Relaxed point defects in In4SbTe3 (I4/mmm)

Each is one defect in a periodic cell, named by the atoms that it adds and removes. Nearby atoms may have rearranged, and its site needn't be the most stable one. Unless it was free, the lattice is the bulk crystal's, which may come from another functional.

One Te vacancy (In24Sb6Te17), relaxed in r2SCAN+rVV10:
47
Lattice="3.0712 -9.2137 -6.1571 3.0712 9.2137 -6.1571 12.2849 24.5698 0" pbc="T T T"
In 6.147 3.168 -9.274
In 6.176 6.185 -9.26
Te 9.212 12.258 -9.318
In 12.292 12.27 -9.32
Te 12.273 15.341 -9.255
In 12.122 18.409 -9.331
Te 15.431 24.526 -9.252
Te 9.287 6.137 -9.222
In 9.236 9.185 -9.239
Te 15.327 18.383 -9.184
In 15.355 21.497 -9.177
In 3.105 -0.042 -6.177
In 6.13 3.003 -6.242
In 9.218 6.1 -6.173
Sb 9.216 9.193 -6.185
Te 6.152 12.239 -6.241
In 9.21 12.247 -6.196
Te 12.29 12.251 -6.154
In 6.142 15.33 -6.157
In 9.18 18.399 -6.196
Te 12.245 18.377 -6.245
Sb 9.274 21.469 -6.156
Sb 15.351 21.464 -6.195
Sb 15.356 33.703 -6.174
In 3.057 -6.223 -6.12
Te 6.147 -0.06 -6.065
In 3.084 6.103 -6.14
Te 6.141 6.127 -6.088
In 6.117 9.187 -6.14
Sb 9.213 15.308 -6.142
In 12.302 15.323 -6.138
In 12.297 21.448 -6.136
Te 12.293 24.528 -6.138
In 12.279 27.594 -6.144
Sb 15.307 27.591 -6.106
Te 3.067 -0.067 -3.076
In 3.03 3.22 -3.144
Te 3.059 6.176 -3.074
Te 6.051 9.186 -3.098
In 6.072 12.255 -3.052
Te 9.152 12.252 -3.102
In 9.354 15.336 -3.114
Te 9.303 18.408 -3.068
Te 12.26 21.483 -3.074
In 6.115 6.16 -3.002
In 12.377 18.38 -3.047
In 12.277 24.546 -2.917
